Relaxed structures: amorphous Zn68Sn25In7 oxide

A learned potential made each cell by melting and quenching, and DFT then relaxed it at 0 K.

A cell of the glass, with its volume free (In4O58Sn11Zn30), relaxed in r2SCAN+rVV10:
103
Lattice="10.779 0 0 0 10.779 0 0 0 10.779" pbc="T T T"
Sn 1.836 4.673 0.138
Sn 4.646 2.345 0.227
O 9.225 3.174 0.416
Zn 2.024 10.088 0.387
Sn 6.85 7.926 0.559
O 6.115 0.936 0.652
In 8.835 5.418 0.723
Zn 10.748 1.873 0.876
O 3.301 0.914 1.001
In 9.554 9.646 1.059
Zn 7.495 2.686 1.241
O 5.284 6.64 1.22
O 8.786 7.645 1.161
O 3.268 8.799 1.412
O 1.364 3.11 1.487
O 2.007 5.81 1.829
Zn 0.392 6.97 1.822
In 4.832 10.229 1.815
O 9.662 0.687 2.041
O 7.432 4.692 2.128
O 0.469 8.856 2.091
O 6.684 9.27 2.076
O 4.827 3.188 2.29
Zn 3.514 6.996 2.275
Zn 5.557 5.139 2.618
O 10.03 5.6 2.618
Zn 2.971 2.011 2.652
O 7.333 1.7 2.963
In 0.779 4.179 3.214
O 4.531 0.826 3.479
Sn 9.122 1.38 3.816
O 9.73 3.265 3.82
O 4.27 5.979 3.822
Zn 6.777 8.647 3.845
Zn 0.968 9.454 3.813
Sn 8.499 5.108 3.861
Sn 5.815 2.391 4.042
O 7.602 6.9 4.117
O 1.949 2.58 4.164
O 4.885 8.935 4.381
O 1.55 5.447 4.593
O 10.598 0.255 4.668
O 7.028 3.998 4.686
O 2.328 10.465 4.673
Zn 3.084 4.512 5.058
O 4.632 3.441 5.249
Zn 4.148 7.315 5.229
O 7.913 9.492 5.331
Sn 4.241 10.623 5.288
O 9.455 5.296 5.637
O 0.555 8.387 5.624
O 5.915 0.951 5.689
Sn 1.436 1.279 5.668
O 8.458 1.694 5.689
Zn 0.56 6.393 5.844
Zn 9.834 9.54 5.818
Zn 5.847 4.944 5.866
Zn 7.618 7.493 5.928
Zn 9.407 3.32 6.209
O 5.76 6.845 6.391
O 3.338 1.38 6.531
Sn 7.514 0.274 6.737
O 0.374 2.615 6.668
O 2.769 7.172 6.698
O 3.828 9.566 6.992
O 3.095 4.344 7.149
Zn 4.413 2.898 7.243
Sn 1.819 8.815 7.345
O 1.287 0.009 7.372
O 9.264 10.321 7.523
Zn 9.314 5.671 7.6
Zn 1.316 3.953 7.66
O 5.881 4.267 7.749
O 0.44 5.742 7.704
O 8.161 7.165 7.731
Zn 5.144 8.299 7.691
O 6.48 9.692 7.896
O 8.807 3.871 8.109
Zn 3.375 5.916 8.148
Zn 3.269 0.296 8.311
Zn 6.573 6.064 8.318
O 7.428 1.305 8.532
O 0.111 8.533 8.576
Zn 8.801 8.728 8.615
Zn 7.09 3.173 8.767
Zn 10.725 10.689 8.78
O 4.869 6.858 9.031
O 4.663 1.339 9.155
Zn 0.585 6.871 9.319
O 2.626 9.405 9.319
O 1.112 3.362 9.528
Zn 10.016 3.405 9.453
Sn 6.38 10.767 9.648
O 2.41 6.384 9.84
O 7.284 6.21 10.216
O 8.061 9.566 10.247
Zn 3.681 7.976 10.303
O 3.737 4.076 10.548
Zn 5.361 5.284 10.534
O 5.406 9.159 10.476
O 0.25 0.111 10.648
O 6.321 3.481 10.563
O 10.744 5.752 10.753

A cell of the glass, with its volume free (In2O55Sn11Zn30), relaxed in r2SCAN+rVV10:
98
Lattice="10.6714 0 0 0 10.6714 0 0 0 10.6714" pbc="T T T"
O 7.017 5.526 0.034
Sn 10.563 9.383 0.047
Zn 7.874 7.328 0.098
Zn 5.054 8.663 0.219
Zn 8.429 1.285 0.402
O 9.229 3.1 0.4
O 4.011 1.317 0.798
O 1.237 7.971 0.817
O 2.976 4.199 1.113
O 0.006 5.229 1.24
O 9.249 8.273 1.159
O 0.731 0.106 1.381
O 6.572 7.929 1.481
Zn 3.403 6.174 1.55
Zn 4.266 3.024 1.822
O 3.929 9.008 1.765
Zn 6.658 5.847 1.938
Zn 0.017 7.009 2.04
Zn 2.06 9.291 2.024
O 8.42 0.593 2.237
Zn 9.25 4.091 2.243
Zn 4.486 0.07 2.396
Zn 7.914 9.229 2.385
Zn 1.511 4.363 2.526
O 4.936 5.868 2.747
Zn 10.364 1.104 2.762
O 0.035 3.096 2.959
O 2.174 6.233 3.039
Zn 5.064 7.95 3.048
O 5.561 2.559 3.136
O 7.793 4.878 3.079
Zn 6.887 1.139 3.231
O 5.992 9.749 3.422
O 3.192 0.846 3.503
O 1.538 9.081 3.817
O 10.268 6.707 3.879
O 2.559 3.714 4.183
Zn 6.7 3.909 4.256
O 8.486 9.225 4.296
In 3.71 5.48 4.457
O 0.331 1.079 4.605
Zn 3.981 2.377 4.556
Zn 1.386 7.337 4.594
Zn 0.767 2.988 4.787
Sn 1.964 0.031 4.861
O 4.623 7.426 4.905
O 6.483 0.844 5.145
Sn 9.252 7.619 5.273
O 5.12 4.057 5.441
Sn 6.726 9.475 5.371
O 8.116 3.144 5.523
O 7.324 7.598 5.908
O 3.047 1.42 6.041
O 2.441 6.387 6.013
O 0.165 8.344 6.24
O 2.712 9.496 6.347
O 9.356 6.033 6.608
Sn 7.401 1.64 6.69
O 0.429 3.65 6.668
Sn 3.912 7.75 6.736
O 5.323 9.331 6.879
Sn 9.109 4.102 7.045
Zn 4.19 0.222 7.137
O 7.949 10.405 7.129
O 0.607 0.432 7.247
Zn 1.654 5.192 7.279
Zn 6.907 6.539 7.45
Sn 5.077 4.023 7.465
O 3.069 3.845 7.6
O 5.67 1.958 7.654
In 1.856 2.092 7.677
O 4.968 6.188 7.736
O 7.086 4.534 7.769
Sn 1.197 9.2 7.772
O 8.784 2.302 8.019
Zn 9.657 0.554 8.188
O 2.716 7.971 8.337
Zn 9.503 6.808 8.42
O 3.457 1.031 8.8
Zn 7.341 9.574 8.824
O 7.716 7.665 8.866
O 9.416 4.877 8.965
O 10.619 8.146 9.042
O 1.493 5.364 9.303
O 4.877 3.814 9.529
O 1.383 10.166 9.598
Sn 5.172 1.415 9.765
O 1.354 2.634 9.758
Zn 2.954 4.022 9.806
Zn 5.317 5.78 9.821
O 5.797 10.123 9.844
Zn 7.641 3.867 9.879
O 9.025 10.499 9.875
Zn 2.124 7.134 9.964
Sn 0.086 4.147 10.258
O 6.831 2.169 10.461
O 4.05 6.947 10.59
Zn 2.143 0.935 10.66

A cell of the glass, with its volume free (In4O58Sn11Zn30), relaxed in r2SCAN+rVV10:
103
Lattice="10.8376 0 0 0 10.8376 0 0 0 10.8376" pbc="T T T"
O 9.59 3.953 0.229
O 0.174 1.696 0.32
O 5.808 0.143 0.543
O 6.625 5.139 0.494
O 1.957 4.23 0.586
Zn 2.369 6.293 1.045
Sn 10.499 7.648 1.04
Zn 8.683 10.153 0.992
Sn 5.442 6.623 1.132
O 4.581 8.464 1.136
O 2.148 9.915 1.07
O 3.211 1.446 1.303
Zn 0.36 3.394 1.3
Zn 8.266 4.788 1.385
O 8.578 1.309 1.548
Zn 6.68 1.684 1.529
Sn 3.691 3.413 1.457
Sn 4.142 10.454 1.636
O 10.359 9.471 1.834
O 3.914 5.521 2.04
O 9.385 6.314 2
O 5.532 3.069 2.316
O 7.633 9.162 2.325
O 1.282 7.463 2.401
O 6.451 6.495 2.92
Sn 1.278 9.72 2.873
Zn 9.787 1.534 3.033
O 5.665 0.414 3.139
Zn 8.192 7.477 3.149
O 10.784 3.346 3.192
O 8.109 3.974 3.161
O 3.043 3.276 3.405
O 3.253 10.028 3.408
Zn 6.332 4.502 3.479
O 0.721 0.728 3.673
Zn 4.706 2.09 3.78
Sn 7.163 10.213 3.975
In 9.658 4.857 4.148
Zn 3.332 5.147 4.069
Zn 1.456 2.495 4.164
O 8.88 0.34 4.266
Zn 0.881 7.201 4.372
O 9.685 6.998 4.575
O 0.936 9.06 4.741
O 5.073 5.003 4.921
O 1.749 5.65 4.965
Zn 6.153 6.648 5.043
O 6.959 8.412 4.961
Zn 3.632 10.493 5.193
O 4.36 1.582 5.497
Zn 0.426 10.767 5.511
O 7.737 5.681 5.891
O 6.907 10.775 6.009
Zn 8.656 0.913 6.128
O 7.696 2.575 6.1
O 1.234 2.712 6.12
O 10.076 4.803 6.267
O 2.191 0.12 6.543
Zn 1.295 4.652 6.542
O 4.484 9.444 6.51
Zn 6.029 1.67 6.571
Sn 9.305 6.869 6.592
Zn 5.099 5.002 6.898
Sn 6.388 8.958 6.914
O 10.159 0.292 7.104
In 3.066 2.095 7.066
Sn 8.218 4.125 7.217
O 5.604 7.01 7.161
O 0.029 7.909 7.423
O 3.383 4.255 7.461
Zn 1.772 9.361 7.489
O 8.243 8.341 7.598
Zn 0.215 1.979 7.699
O 6.4 4.167 8.04
O 4.844 1.479 8.081
Zn 4.209 10.369 8.161
O 8.885 5.756 8.438
O 2.784 7.997 8.426
O 9.488 2.91 8.515
O 1.06 5.008 8.575
Zn 1.181 6.922 8.638
Zn 4.487 7.081 8.743
In 9.775 9.553 8.71
O 6.187 9.94 8.685
O 1.887 2.317 8.896
O 0.912 10.005 9.238
Sn 2.774 4.226 9.423
Zn 10.213 4.65 9.402
Zn 7.853 7.074 9.439
Zn 5.927 1.033 9.594
Zn 6.102 3.984 9.905
O 3.584 10.4 9.928
O 8.77 0.043 9.964
O 3.691 5.951 10.122
O 6.101 7.394 10.099
Zn 2.349 8.824 10.233
In 1.879 0.77 10.433
Sn 9.112 1.966 10.449
O 7.124 2.367 10.36
O 4.315 3.29 10.367
O 9.216 8.141 10.374
Zn 5.861 9.257 10.472
O 1.122 7.16 10.604

A cell of the glass, with its volume free (In2O55Sn11Zn30), relaxed in r2SCAN+rVV10:
98
Lattice="10.6606 0 0 0 10.6606 0 0 0 10.6606" pbc="T T T"
Sn 6.44 8.973 0.014
Zn 7.025 1.561 0.187
Zn 3.134 7.907 0.326
O 0.556 3.86 0.5
O 2.107 1.089 0.782
O 8.916 1.751 0.857
O 2.916 6.009 0.851
Zn 4.915 6.017 0.934
O 4.989 7.972 0.943
Zn 1.148 9.954 0.893
O 3.601 3.336 0.97
Zn 9.362 3.582 1.207
O 6.502 4.888 1.195
Sn 4.133 1.394 1.339
Zn 7.907 6.248 1.352
O 7.244 9.563 1.82
Sn 1.827 3.097 1.899
O 9.555 7.19 1.858
O 2.026 8.505 1.892
O 6.094 1.842 1.952
Zn 1.544 6.532 2.161
O 4.504 10.37 2.349
O 10.498 10.165 2.384
Zn 8.926 9.073 2.515
Zn 9.55 1.158 2.625
O 9.028 4.448 2.924
O 0.425 2.246 3.122
Sn 6.323 0.111 3.16
O 3.129 2.057 3.249
O 1.609 4.674 3.153
Zn 3.511 8.941 3.164
In 6.839 4.281 3.25
O 7.363 6.392 3.472
Zn 0.756 9.008 3.655
Sn 9.401 6.562 3.815
O 8.124 0.803 3.878
Zn 3.275 5.403 3.884
O 0.796 7.069 3.926
O 4.922 4.431 4.026
O 3.977 7.235 3.955
Zn 10.536 3.828 4.232
Zn 1.633 1.215 4.313
Zn 5.976 7.41 4.306
O 9.267 8.498 4.398
O 2.253 10.039 4.429
O 6.071 9.3 4.509
Zn 4.406 2.67 4.598
O 5.722 1.287 4.787
O 7.169 3.745 5.374
O 9.961 5.502 5.442
O 9.499 2.711 5.465
Sn 7.612 1.777 5.577
O 2.653 5.526 5.945
Zn 0.963 6.561 5.861
Zn 3.849 7.129 5.999
Zn 5.206 10.119 5.973
O 0.188 0.133 6.093
O 1.558 2.554 6.139
O 5.723 6.669 6.168
Zn 9.664 9.133 6.218
Zn 5.781 4.771 6.333
In 2.033 9.932 6.539
Zn 8.722 4.54 6.609
O 3.835 8.901 6.644
O 4.505 3.268 6.686
O 0.795 8.198 6.884
Sn 10.416 1.876 7.068
O 8.487 1.132 7.243
Sn 2.615 3.885 7.182
O 5.962 0.658 7.274
O 8.281 8.652 7.393
Zn 6.886 7.36 7.614
O 10.076 3.804 7.845
O 7.327 5.316 7.79
O 3.173 0.475 7.946
Zn 7.45 10.243 8.047
Sn 4.825 1.782 8.443
O 1.872 5.043 8.64
Zn 4.06 9.371 8.612
Zn 0.877 8.237 8.838
O 5.835 8.741 8.764
O 0.234 1.334 8.924
O 3.185 2.871 8.939
O 6.412 2.764 9.359
Sn 0.001 4.796 9.45
Zn 2.057 1.197 9.455
Sn 6.836 4.704 9.648
O 5.013 5.463 9.607
O 10.652 6.725 9.624
O 2.487 8.963 9.584
O 7.631 10.523 9.973
Zn 9.563 0.495 10.095
Zn 3.274 4.604 10.081
O 4.863 0.676 10.223
O 10.482 9.446 10.181
O 8.748 4.689 10.344
O 7.603 7.348 10.424
Zn 9.43 7.896 10.498

A cell of the glass, with its volume free (In4O58Sn11Zn30), relaxed in r2SCAN+rVV10:
103
Lattice="10.7728 0 0 0 10.7728 0 0 0 10.7728" pbc="T T T"
Zn 6.715 9.578 0.003
O 5.56 3.146 0.239
O 10.629 3.495 0.274
O 2.396 6.699 0.632
Zn 1.429 4.914 0.845
O 2.978 10.247 0.835
O 5.527 6.389 0.906
Zn 7.429 6.349 1.005
Zn 9.584 8.672 1.043
Zn 4.38 7.887 1.086
O 8.195 9.918 1.142
O 7.863 2.113 1.203
O 10.613 6.009 1.363
O 1.95 2.974 1.459
O 0.628 8.871 1.527
O 5.553 9.358 1.728
Zn 1.051 10.764 1.65
Zn 10.697 2.885 2.114
Sn 6.467 3.166 2.115
Zn 8.549 0.649 2.279
O 8.473 7.477 2.275
O 7.553 4.927 2.436
Zn 1.492 7.389 2.421
Sn 3.96 10.29 2.614
O 10.419 1.088 2.803
O 4.934 1.37 2.777
Zn 3.262 2.52 2.753
O 4.844 4.155 2.806
Zn 5.653 5.908 2.785
O 3.278 8.263 2.844
Zn 7.131 8.871 2.825
Sn 9.445 5.832 3.071
O 2.209 0.441 3.242
O 10.168 4.013 3.577
O 7.494 10.538 3.795
O 0.547 6.566 3.916
O 7.169 2.564 3.964
O 5.983 7.352 4.024
O 2.542 3.31 4.378
Sn 0.625 0.57 4.556
Sn 6.046 0.952 4.617
Zn 1.502 4.923 4.583
O 4.6 10.117 4.622
Zn 8.913 3.038 4.695
Zn 4.505 4.045 4.674
O 10.344 9.679 4.705
In 3.975 7.871 4.775
O 8.644 6.069 4.941
O 3.384 5.818 5.125
Zn 0.375 8.038 5.219
O 9.905 1.519 5.543
Zn 8.591 10.253 5.477
O 4.921 2.299 5.624
Sn 6.958 6.876 5.758
O 2.279 8.544 5.858
O 5.859 4.975 5.985
O 1.865 0.821 6.108
Zn 2.971 2.355 6.054
O 7.652 8.718 6.244
Zn 3.207 10.247 6.214
O 0.628 4.632 6.273
O 7.219 0.878 6.351
O 8.607 3.517 6.644
Zn 6.634 3.269 6.702
O 5.091 7.447 6.701
In 9.588 5.5 6.82
Sn 4.164 5.641 7.001
O 10.481 7.539 7.016
O 3.283 3.776 7.424
Sn 9.522 1.808 7.521
O 7.804 6.351 7.54
O 4.462 10.251 7.64
Zn 1.542 8.005 7.658
Zn 6.013 0.672 7.829
O 9.57 10.56 7.857
In 8.758 8.453 8.034
Sn 1.405 4.474 8.079
O 2.506 6.309 8.067
O 0.575 2.544 8.347
O 5.822 2.602 8.32
Zn 5.383 8.607 8.253
O 10.465 5.207 8.824
O 4.971 5.359 8.92
O 1.795 9.375 9.011
O 8.525 2.233 9.164
Zn 6.751 6.211 9.197
O 6.991 8.259 9.294
Zn 0.016 10.163 9.295
Sn 4.363 3.352 9.423
O 3.15 1.711 9.589
In 3.71 10.453 9.649
O 5.877 0.222 9.783
O 9.941 8.317 9.838
O 2.418 4.208 9.892
Zn 3.565 6.435 9.871
O 4.199 8.315 9.865
Zn 9.087 3.842 9.984
Zn 6.943 1.812 10.223
Sn 1.333 2.298 10.309
O 8.21 5.53 10.264
Zn 10.03 6.422 10.281
O 0.412 0.615 10.706
Zn 1.797 8.528 10.753

A cell of the glass, with its volume free (In2O55Sn11Zn30), relaxed in r2SCAN+rVV10:
98
Lattice="10.6792 0 0 0 10.6792 0 0 0 10.6792" pbc="T T T"
Zn 5.413 6.616 0.033
O 0.548 8.297 0.067
Zn 1.586 9.892 0.116
Sn 7.992 0.788 0.301
O 6.379 5.058 0.528
O 3.729 2.991 0.645
Sn 9.472 8.666 0.989
O 1.873 0.782 1.199
O 6.737 2.193 1.175
O 4.828 10.451 1.211
O 9.029 4.465 1.26
Zn 4.932 1.809 1.576
O 2.222 6.195 1.62
O 7.72 9.803 1.616
Sn 0.032 5.29 1.841
O 9.187 1.466 1.855
Zn 3.009 4.208 1.919
O 5.28 7.373 1.893
O 1.16 3.623 2.112
Zn 0.309 1.057 2.29
Zn 8.232 3.068 2.306
O 9.702 7.077 2.299
Zn 6.042 9.164 2.3
Zn 3.229 0.007 2.424
Zn 6.153 5.232 2.436
O 10.256 9.774 2.531
Sn 3.49 7.182 2.825
O 2.608 8.952 2.811
O 4.308 5.127 3.124
Zn 8.499 10.543 3.329
O 4.245 1.371 3.424
O 7.429 4.325 3.625
Zn 1.033 9.449 3.818
Zn 0.799 3.324 3.953
O 10.381 5.261 3.969
O 1.218 0.757 4.099
O 5.468 9.427 4.086
O 7.28 1.195 4.249
Sn 9.425 7.245 4.298
O 8.299 8.871 4.5
O 9.85 2.542 4.615
Zn 6.45 3.152 4.657
O 3.177 7.036 4.792
Zn 2.907 1.78 4.864
O 0.499 7.917 4.869
Sn 5.438 0.534 4.974
O 2.331 3.719 4.989
Zn 3.692 5.12 4.996
Sn 9.183 4.268 5.377
Zn 4.243 8.578 5.447
O 5.065 2.502 5.738
O 8.544 6.125 5.718
Zn 0.263 1.108 5.81
O 3.672 10.496 5.785
Zn 8.113 1.256 6.078
Zn 7.236 8.818 6.179
O 5.685 7.636 6.322
O 7.702 3.303 6.422
O 6.58 0.116 6.666
O 2.009 1.681 6.689
In 1.378 7.757 6.683
O 3.795 5.055 6.937
O 10.536 4.115 6.974
O 0.847 9.775 6.973
In 1.982 3.746 7.111
O 9.619 1.194 7.23
Zn 5.694 3.877 7.184
O 3.248 8.326 7.455
Zn 7.896 6.351 7.638
O 8.417 8.219 7.602
Sn 2.609 10.616 7.551
Sn 4.65 6.793 7.819
Zn 9.026 3.03 8.111
O 6.189 5.535 8.095
Zn 5.998 1.099 8.302
O 1.253 6.519 8.282
Zn 10.321 10.541 8.484
O 4.188 0.257 8.721
Zn 10.586 5.217 8.743
O 5.374 2.887 8.83
O 8.709 4.954 8.822
O 2.037 3.523 9.145
O 1.464 0.409 9.219
Zn 7.651 8.782 9.214
O 5.626 7.981 9.329
O 8.047 2.165 9.501
Zn 3.901 3.968 9.594
O 3.758 5.985 9.685
O 6.635 10.461 9.728
Sn 4.762 9.628 10.083
Zn 6.681 3.423 10.194
Sn 1.945 6.884 10.233
O 9.352 10.168 10.152
Zn 2.083 2.023 10.357
O 3.085 8.602 10.484
O 0.468 5.552 10.582
Zn 8.268 5.63 10.609
O 8.171 7.543 10.652
